Relaxed structures from a DFT study of ZnMe2 adsorbed on bare NiSi(010), in the setting Pnma, whose b is the shortest axis

They can include metastable forms and reference structures, such as a clean host or a free molecule. Learned potentials proposed many of the starting structures, and made any amorphous part.

A slab (C2H6Ni40Si40Zn), relaxed in r2SCAN+rVV10 with the first 32 atoms held:
89
Lattice="10.1792 0 0 0 11.0949 0 0 0 28" pbc="T T F"
Si 4.181 0.468 5
Si 9.271 0.468 5
Si 1.636 2.305 5
Si 6.726 2.305 5
Ni 5.048 3.819 5
Ni 10.138 3.819 5
Ni 2.503 4.502 5
Ni 7.593 4.502 5
Si 4.181 6.016 5
Si 9.271 6.016 5
Si 1.636 7.853 5
Si 6.726 7.853 5
Ni 5.048 9.367 5
Ni 10.138 9.367 5
Ni 2.503 10.049 5
Ni 7.593 10.049 5
Ni 2.586 1.046 6.674
Ni 7.676 1.046 6.674
Ni 0.041 1.728 6.674
Ni 5.131 1.728 6.674
Si 3.453 3.242 6.674
Si 8.543 3.242 6.674
Si 0.908 5.079 6.674
Si 5.998 5.079 6.674
Ni 2.586 6.593 6.674
Ni 7.676 6.593 6.674
Ni 0.041 7.276 6.674
Ni 5.131 7.276 6.674
Si 3.453 8.79 6.674
Si 8.543 8.79 6.674
Si 0.908 10.627 6.674
Si 5.998 10.627 6.674
Si 9.274 5.843 8.197
Si 4.168 5.857 8.2
Si 1.639 8.015 8.197
Si 6.727 8.018 8.194
Si 4.165 0.557 8.409
Si 9.265 0.569 8.429
Si 1.614 2.211 8.415
Si 6.721 2.213 8.409
Ni 5.037 3.73 8.356
Ni 10.117 3.729 8.373
Ni 2.454 4.404 8.37
Ni 7.566 4.403 8.371
Ni 5.015 9.46 8.355
Ni 10.109 9.463 8.352
Ni 2.482 10.139 8.382
Ni 7.579 10.143 8.364
Ni 2.553 6.599 9.637
Ni 7.678 6.617 9.632
Ni 0.04 7.247 9.617
Ni 5.131 7.26 9.633
Si 5.965 5.169 9.906
Si 3.422 8.694 9.918
Si 8.528 8.721 9.912
Si 0.827 5.11 10.019
Si 3.529 3.336 10.135
Ni 2.549 1.099 10.219
Ni 7.643 1.101 10.214
Ni 0.019 1.679 10.237
Ni 5.092 1.675 10.206
Si 8.661 3.367 10.219
Si 0.903 10.561 10.18
Si 6.053 10.556 10.16
Si 6.676 2.764 11.548
Ni 2.512 4.952 11.512
Ni 7.541 4.954 11.508
Si 9.332 6.446 11.544
Ni 5.025 8.942 11.504
Ni 10.09 8.928 11.525
Si 4.135 0.015 11.589
Si 1.702 2.802 11.608
Ni 4.987 4.198 11.615
Si 4.296 6.43 11.61
Si 1.728 7.464 11.593
Si 6.82 7.464 11.602
Ni 2.423 9.696 11.588
Ni 7.535 9.692 11.609
Si 9.217 0.069 11.709
Ni 10.062 4.173 11.884
Zn 10.15 1.987 13.122
H 1.426 10.982 13.701
H 9.614 4.821 13.876
C 9.442 3.742 13.978
H 8.378 3.609 14.174
C 0.889 0.642 14.279
H 0.138 0.157 14.903
H 1.592 1.2 14.901
H 10.014 3.475 14.874

A slab (C2H6Ni40Si40Zn), relaxed in rev-vdW-DF2 with the first 32 atoms held:
89
Lattice="10.2708 0 0 0 11.1947 0 0 0 28.252" pbc="T T F"
Si 4.219 0.472 5.045
Si 9.354 0.472 5.045
Si 1.651 2.326 5.045
Si 6.787 2.326 5.045
Ni 5.093 3.853 5.045
Ni 10.229 3.853 5.045
Ni 2.526 4.543 5.045
Ni 7.661 4.543 5.045
Si 4.219 6.07 5.045
Si 9.354 6.07 5.045
Si 1.651 7.924 5.045
Si 6.787 7.924 5.045
Ni 5.093 9.451 5.045
Ni 10.229 9.451 5.045
Ni 2.526 10.139 5.045
Ni 7.661 10.139 5.045
Ni 2.609 1.055 6.734
Ni 7.745 1.055 6.734
Ni 0.041 1.744 6.734
Ni 5.177 1.744 6.734
Si 3.484 3.271 6.734
Si 8.62 3.271 6.734
Si 0.916 5.125 6.734
Si 6.052 5.125 6.734
Ni 2.609 6.652 6.734
Ni 7.745 6.652 6.734
Ni 0.041 7.341 6.734
Ni 5.177 7.341 6.734
Si 3.484 8.869 6.734
Si 8.62 8.869 6.734
Si 0.916 10.723 6.734
Si 6.052 10.723 6.734
Si 4.211 5.918 8.282
Si 9.334 5.908 8.266
Si 1.644 8.087 8.277
Si 6.768 8.067 8.282
Ni 5.072 3.762 8.43
Ni 2.493 4.445 8.427
Ni 7.623 4.44 8.415
Ni 5.06 9.547 8.424
Ni 10.194 9.564 8.441
Ni 7.635 10.228 8.447
Si 4.186 0.576 8.499
Si 9.314 0.572 8.483
Si 1.623 2.23 8.488
Si 6.761 2.21 8.517
Ni 10.203 3.763 8.454
Ni 2.498 10.235 8.461
Ni 2.608 6.674 9.739
Ni 7.732 6.664 9.741
Ni 0.042 7.311 9.697
Ni 5.174 7.305 9.762
Si 0.898 5.204 9.996
Si 6.032 5.164 10.002
Si 3.478 8.793 9.994
Si 8.608 8.782 9.977
Si 8.611 3.321 10.233
Si 6.087 10.673 10.243
Ni 2.542 1.107 10.322
Ni 5.134 1.704 10.317
Ni 10.259 1.71 10.277
Si 3.531 3.352 10.255
Si 0.873 10.674 10.29
Ni 7.726 1.105 10.383
Ni 2.483 4.962 11.623
Ni 7.651 4.96 11.62
Ni 10.169 8.977 11.611
Ni 5.074 9.065 11.607
Si 4.156 0.059 11.723
Si 1.567 2.791 11.697
Ni 5.051 4.167 11.712
Ni 10.12 4.224 11.703
Si 4.329 6.399 11.721
Si 9.44 6.479 11.684
Si 1.76 7.571 11.701
Si 6.883 7.561 11.717
Ni 2.446 9.81 11.658
Ni 7.602 9.788 11.659
Si 9.311 0.091 11.887
Si 6.744 2.679 11.866
C 9.787 0.578 13.658
Zn 8.274 3.918 13.671
H 0.604 0.465 13.795
H 9.511 1.613 13.9
H 9.278 11.098 14.365
H 9.874 3.634 15.634
C 8.783 3.726 15.552
H 8.303 2.839 15.988
H 8.454 4.623 16.094

A slab (C2H6Ni40Si40Zn), relaxed in vdW-DF2 with the first 32 atoms held:
89
Lattice="10.5823 0 0 0 11.5342 0 0 0 29.1088" pbc="T T F"
Si 4.347 0.486 5.198
Si 9.638 0.486 5.198
Si 1.701 2.396 5.198
Si 6.992 2.396 5.198
Ni 5.248 3.97 5.198
Ni 10.54 3.97 5.198
Ni 2.602 4.68 5.198
Ni 7.894 4.68 5.198
Si 4.347 6.254 5.198
Si 9.638 6.254 5.198
Si 1.701 8.164 5.198
Si 6.992 8.164 5.198
Ni 5.248 9.738 5.198
Ni 10.54 9.738 5.198
Ni 2.602 10.447 5.198
Ni 7.894 10.447 5.198
Ni 2.688 1.087 6.938
Ni 7.98 1.087 6.938
Ni 0.043 1.796 6.938
Ni 5.334 1.796 6.938
Si 3.59 3.37 6.938
Si 8.881 3.37 6.938
Si 0.944 5.28 6.938
Si 6.236 5.28 6.938
Ni 2.688 6.854 6.938
Ni 7.98 6.854 6.938
Ni 0.043 7.564 6.938
Ni 5.334 7.564 6.938
Si 3.59 9.138 6.938
Si 8.881 9.138 6.938
Si 0.944 11.048 6.938
Si 6.236 11.048 6.938
Si 4.308 0.466 8.645
Si 9.602 0.469 8.65
Si 1.663 2.416 8.648
Si 6.958 2.417 8.648
Si 4.311 6.231 8.644
Si 9.6 6.229 8.643
Si 1.665 8.188 8.644
Si 6.956 8.187 8.644
Ni 5.251 3.999 8.663
Ni 10.542 3.999 8.665
Ni 2.605 4.649 8.662
Ni 7.896 4.648 8.667
Ni 5.25 9.769 8.665
Ni 10.542 9.77 8.666
Ni 2.605 10.418 8.665
Ni 7.897 10.419 8.662
Ni 2.655 1.139 10.382
Ni 7.946 1.139 10.384
Ni 0.01 1.744 10.389
Ni 5.299 1.746 10.372
Si 3.611 3.331 10.398
Si 8.906 3.328 10.404
Si 0.968 5.323 10.395
Si 6.255 5.324 10.395
Ni 2.655 6.906 10.37
Ni 7.944 6.906 10.373
Ni 0.007 7.51 10.368
Ni 5.3 7.512 10.374
Si 3.613 9.094 10.396
Si 8.899 9.093 10.392
Si 0.968 11.089 10.404
Si 6.259 11.089 10.399
Ni 5.224 4 11.927
Ni 10.521 4.004 11.928
Ni 2.583 4.664 11.927
Ni 7.869 4.661 11.923
Ni 10.514 9.75 11.918
Ni 5.228 9.759 11.926
Ni 2.585 10.416 11.928
Ni 7.87 10.415 11.927
Si 4.336 0.367 12.061
Si 9.618 0.358 12.068
Si 1.693 2.524 12.066
Si 6.969 2.519 12.063
Si 4.333 6.144 12.07
Si 9.62 6.144 12.063
Si 1.686 8.273 12.063
Si 6.976 8.274 12.069
H 2.18 11.301 14.707
H 9.963 3.62 14.918
H 8.574 2.539 15.11
H 0.848 10.286 15.282
Zn 0.188 1.231 15.428
C 9.56 2.793 15.508
C 1.405 11.206 15.473
H 1.891 11.124 16.448
H 9.441 3.13 16.54

A slab (C2H6Ni40Si40Zn), relaxed in rev-vdW-DF2 with the first 32 atoms held:
89
Lattice="10.2708 0 0 0 11.1947 0 0 0 28.252" pbc="T T F"
Si 4.219 0.472 5.045
Si 9.354 0.472 5.045
Si 1.651 2.326 5.045
Si 6.787 2.326 5.045
Ni 5.093 3.853 5.045
Ni 10.229 3.853 5.045
Ni 2.526 4.543 5.045
Ni 7.661 4.543 5.045
Si 4.219 6.07 5.045
Si 9.354 6.07 5.045
Si 1.651 7.924 5.045
Si 6.787 7.924 5.045
Ni 5.093 9.451 5.045
Ni 10.229 9.451 5.045
Ni 2.526 10.139 5.045
Ni 7.661 10.139 5.045
Ni 2.609 1.055 6.734
Ni 7.745 1.055 6.734
Ni 0.041 1.744 6.734
Ni 5.177 1.744 6.734
Si 3.484 3.271 6.734
Si 8.62 3.271 6.734
Si 0.916 5.125 6.734
Si 6.052 5.125 6.734
Ni 2.609 6.652 6.734
Ni 7.745 6.652 6.734
Ni 0.041 7.341 6.734
Ni 5.177 7.341 6.734
Si 3.484 8.869 6.734
Si 8.62 8.869 6.734
Si 0.916 10.723 6.734
Si 6.052 10.723 6.734
Si 4.209 5.904 8.265
Si 9.338 5.899 8.263
Si 1.626 8.099 8.272
Si 6.781 8.088 8.268
Ni 5.082 3.763 8.405
Ni 2.494 4.438 8.441
Ni 7.625 4.427 8.431
Ni 5.062 9.542 8.409
Ni 2.496 10.239 8.448
Ni 7.637 10.226 8.435
Si 4.197 0.556 8.483
Si 9.306 0.575 8.486
Si 1.631 2.226 8.493
Si 6.775 2.21 8.512
Ni 10.203 3.759 8.457
Ni 10.176 9.574 8.462
Ni 2.61 6.692 9.712
Ni 7.736 6.673 9.702
Ni 0.006 7.332 9.696
Ni 5.178 7.305 9.706
Si 0.892 5.236 9.972
Si 6.038 5.177 9.986
Si 3.489 8.811 9.979
Si 8.554 8.831 10.061
Ni 5.18 1.68 10.239
Si 3.608 3.333 10.247
Ni 2.588 1.097 10.317
Ni 10.259 1.715 10.262
Si 8.569 3.313 10.283
Si 6.126 10.597 10.258
Si 0.912 10.69 10.279
Ni 7.726 1.094 10.368
Si 1.608 2.8 11.604
Ni 10.145 4.207 11.635
Ni 2.514 4.958 11.554
Ni 7.609 4.99 11.639
Ni 5.055 9.006 11.609
Ni 10.212 9.02 11.592
Ni 5.04 4.26 11.728
Si 4.292 6.491 11.707
Si 9.454 6.452 11.681
Si 6.861 7.51 11.657
Si 1.779 7.606 11.678
Ni 2.491 9.841 11.656
Si 4.207 0.111 11.807
Si 9.366 0.084 11.898
Si 6.718 2.746 11.934
Ni 7.603 9.767 11.892
Zn 6.53 0.575 12.923
C 9.93 0.739 13.595
H 0.75 0.888 13.572
H 9.452 1.699 13.843
H 7.799 9.385 13.927
C 7.086 10.213 14.137
H 9.707 0.004 14.382
H 6.152 9.768 14.5
H 7.562 10.81 14.929

A slab (C2H6Ni40Si40Zn), relaxed in vdW-DF2 with the first 32 atoms held:
89
Lattice="10.5823 0 0 0 11.5342 0 0 0 29.1088" pbc="T T F"
Si 4.347 0.486 5.198
Si 9.638 0.486 5.198
Si 1.701 2.396 5.198
Si 6.992 2.396 5.198
Ni 5.248 3.97 5.198
Ni 10.54 3.97 5.198
Ni 2.602 4.68 5.198
Ni 7.894 4.68 5.198
Si 4.347 6.254 5.198
Si 9.638 6.254 5.198
Si 1.701 8.164 5.198
Si 6.992 8.164 5.198
Ni 5.248 9.738 5.198
Ni 10.54 9.738 5.198
Ni 2.602 10.447 5.198
Ni 7.894 10.447 5.198
Ni 2.688 1.087 6.938
Ni 7.98 1.087 6.938
Ni 0.043 1.796 6.938
Ni 5.334 1.796 6.938
Si 3.59 3.37 6.938
Si 8.881 3.37 6.938
Si 0.944 5.28 6.938
Si 6.236 5.28 6.938
Ni 2.688 6.854 6.938
Ni 7.98 6.854 6.938
Ni 0.043 7.564 6.938
Ni 5.334 7.564 6.938
Si 3.59 9.138 6.938
Si 8.881 9.138 6.938
Si 0.944 11.048 6.938
Si 6.236 11.048 6.938
Si 4.317 0.47 8.64
Si 1.666 2.411 8.648
Ni 5.258 3.985 8.642
Si 4.316 6.217 8.624
Si 9.602 6.213 8.632
Si 1.659 8.205 8.634
Si 6.955 8.192 8.627
Ni 5.247 9.773 8.649
Si 9.595 0.484 8.661
Si 6.987 2.397 8.675
Ni 10.542 3.987 8.665
Ni 7.897 4.628 8.687
Ni 2.601 4.65 8.652
Ni 10.542 9.792 8.703
Ni 2.604 10.432 8.662
Ni 7.897 10.428 8.671
Ni 5.322 1.763 10.347
Ni 2.66 6.915 10.333
Ni 7.934 6.873 10.339
Ni 0.004 7.5 10.348
Ni 5.304 7.513 10.329
Ni 2.678 1.147 10.383
Ni 0.016 1.749 10.409
Si 3.642 3.339 10.377
Si 8.884 3.296 10.429
Si 0.965 5.344 10.363
Si 6.227 5.321 10.363
Si 8.864 9.047 10.351
Si 3.622 9.096 10.368
Si 0.966 11.135 10.44
Si 6.242 11.123 10.384
Ni 7.971 1.141 10.49
Ni 10.496 9.708 11.808
Ni 10.519 4.027 11.88
Ni 5.201 4.052 11.924
Ni 7.81 4.622 11.897
Ni 2.61 4.716 11.872
Ni 5.24 9.754 11.885
Ni 2.613 10.422 11.898
Ni 7.847 10.381 11.866
Si 1.716 2.599 11.978
Si 9.562 6.122 12.025
Si 1.69 8.287 12.016
Si 4.361 0.397 12.106
Si 4.34 6.214 12.074
Si 6.972 8.241 12.065
Si 9.614 0.319 12.167
Si 6.853 2.449 12.207
C 9.945 0.954 13.953
Zn 6.385 0.959 14.093
H 9.597 1.978 14.106
H 0.434 0.918 14.172
H 9.434 0.294 14.659
H 6.892 10.554 15.693
C 6.405 11.52 15.838
H 5.38 11.361 16.174
H 6.951 0.563 16.585
